Relaxed structures: Zn(0001) on N-ended MoN(11−20) (δ-MoN structure)

The metal film is strained to fit the substrate, and the learned potential PET-MAD placed it. DFT then relaxed the substrate's upper half and the film's two nearest planes, with the rest of the film rigid.

The substrate's slab alone (48 Mo and 48 N atoms), relaxed in r2SCAN+rVV10:
96
Lattice="0 11.2597 0 -9.9133 5.6299 0 0 0 28.7139" pbc="T T F"
N -6.488 4.157 5.532
N -1.544 4.157 5.5
N -8.37 6.97 5.501
N -3.426 6.971 5.532
N -6.488 9.786 5.532
N -1.544 9.787 5.5
N -8.37 12.6 5.501
N -3.426 12.601 5.532
Mo -4.841 2.771 5.676
Mo -0.164 5.536 5.665
Mo -5.072 5.586 5.676
Mo -9.75 8.351 5.664
Mo -4.841 8.401 5.676
Mo -5.072 11.216 5.676
Mo -0.164 11.166 5.665
Mo -9.75 13.98 5.664
Mo -7.399 5.643 6.649
Mo -7.399 11.273 6.649
Mo -2.515 2.829 6.65
Mo -2.515 8.459 6.65
N -0.862 1.497 6.86
N -4.073 4.258 6.889
Mo -2.449 5.629 6.88
N -5.841 7.072 6.888
N -0.862 7.127 6.86
Mo -7.465 8.444 6.882
N -9.052 9.941 6.861
N -4.073 9.887 6.889
Mo -2.449 11.259 6.88
N -5.841 12.702 6.888
Mo -7.465 14.074 6.882
N -9.052 15.571 6.861
N -1.652 4.091 8.288
N -6.608 4.269 8.288
Mo -4.957 5.61 8.288
Mo -0.136 5.639 8.288
N -8.261 6.906 8.288
N -3.305 7.084 8.288
Mo -4.957 8.425 8.288
Mo -9.777 8.454 8.288
N -1.652 9.72 8.288
N -6.608 9.899 8.288
Mo -4.957 11.239 8.288
Mo -0.136 11.269 8.288
N -8.261 12.536 8.288
N -3.305 12.714 8.288
Mo -9.777 14.084 8.288
Mo -4.957 14.054 8.288
Mo -2.41 5.639 9.601
Mo -7.503 8.454 9.601
Mo -2.41 11.269 9.601
Mo -7.503 14.084 9.601
N -4.139 4.27 9.745
N -5.774 7.085 9.745
N -4.139 9.9 9.745
N -5.774 12.715 9.745
N -0.763 1.442 9.776
Mo -2.594 2.82 9.762
Mo -7.319 5.634 9.762
N -0.763 7.072 9.776
Mo -2.594 8.449 9.762
N -9.15 9.887 9.777
Mo -7.319 11.264 9.762
N -9.15 15.517 9.777
N -6.638 4.123 11.149
N -3.275 6.938 11.149
N -6.638 9.753 11.149
N -3.275 12.568 11.149
Mo -0.041 2.834 11.2
Mo -4.799 2.881 11.222
Mo -9.87 5.652 11.199
Mo -5.113 5.696 11.221
Mo -4.799 8.511 11.222
Mo -0.041 8.464 11.2
Mo -9.87 11.282 11.199
Mo -5.113 11.325 11.221
N -0.989 4.212 12.44
N -8.921 7.027 12.443
N -0.989 9.842 12.44
N -8.921 12.657 12.443
Mo -2.508 2.806 12.497
N -3.949 4.287 12.51
Mo -7.403 5.622 12.498
Mo -2.44 5.613 12.482
N -5.962 7.102 12.51
Mo -7.472 8.428 12.482
Mo -2.508 8.436 12.497
N -3.949 9.916 12.51
Mo -2.44 11.243 12.482
Mo -7.403 11.252 12.498
N -5.962 12.732 12.51
Mo -7.472 14.058 12.482
N -2.331 1.367 13.701
N -2.331 6.997 13.701
N -7.58 9.813 13.702
N -7.58 15.443 13.702

The strained film alone (76 Zn atoms), relaxed in r2SCAN+rVV10:
76
Lattice="0 11.2597 0 -9.9133 5.6299 0 0 0 28.7139" pbc="T T F"
Zn -4.156 3.117 15.981
Zn -1.548 3.413 15.981
Zn -8.33 4.895 15.981
Zn -5.722 5.191 15.981
Zn -3.113 5.487 15.981
Zn -0.504 5.784 15.981
Zn -9.896 6.969 15.981
Zn -7.287 7.265 15.981
Zn -4.678 7.561 15.981
Zn -2.069 7.858 15.981
Zn -8.852 9.339 15.981
Zn -6.243 9.636 15.981
Zn -3.635 9.932 15.981
Zn -1.026 10.228 15.981
Zn -7.809 11.71 15.981
Zn -5.2 12.006 15.981
Zn -2.591 12.302 15.981
Zn -9.374 13.784 15.981
Zn -6.765 14.08 15.981
Zn -2.768 2.526 18.387
Zn -0.16 2.823 18.387
Zn -6.942 4.304 18.387
Zn -4.334 4.6 18.387
Zn -1.725 4.897 18.387
Zn -8.508 6.378 18.387
Zn -5.899 6.675 18.387
Zn -3.29 6.971 18.387
Zn -0.681 7.267 18.387
Zn -7.464 8.749 18.387
Zn -4.855 9.045 18.387
Zn -2.247 9.341 18.387
Zn -9.029 10.823 18.387
Zn -6.421 11.119 18.387
Zn -3.812 11.416 18.387
Zn -1.203 11.712 18.387
Zn -7.986 13.193 18.387
Zn -5.377 13.49 18.387
Zn -9.551 15.268 18.387
Zn -4.158 3.12 20.723
Zn -1.549 3.416 20.723
Zn -8.332 4.898 20.723
Zn -5.723 5.194 20.723
Zn -3.114 5.491 20.723
Zn -0.506 5.787 20.723
Zn -9.897 6.972 20.723
Zn -7.288 7.268 20.723
Zn -4.68 7.565 20.723
Zn -2.071 7.861 20.723
Zn -8.854 9.343 20.723
Zn -6.245 9.639 20.723
Zn -3.636 9.935 20.723
Zn -1.027 10.231 20.723
Zn -7.81 11.713 20.723
Zn -5.201 12.009 20.723
Zn -2.593 12.306 20.723
Zn -9.375 13.787 20.723
Zn -6.767 14.083 20.723
Zn -2.767 2.528 23.093
Zn -0.158 2.824 23.093
Zn -6.941 4.305 23.093
Zn -4.332 4.602 23.093
Zn -1.723 4.898 23.093
Zn -8.506 6.38 23.093
Zn -5.897 6.676 23.093
Zn -3.288 6.972 23.093
Zn -0.68 7.268 23.093
Zn -7.462 8.75 23.093
Zn -4.854 9.046 23.093
Zn -2.245 9.343 23.093
Zn -9.028 10.824 23.093
Zn -6.419 11.12 23.093
Zn -3.81 11.417 23.093
Zn -1.201 11.713 23.093
Zn -7.984 13.195 23.093
Zn -5.375 13.491 23.093
Zn -9.549 15.269 23.093
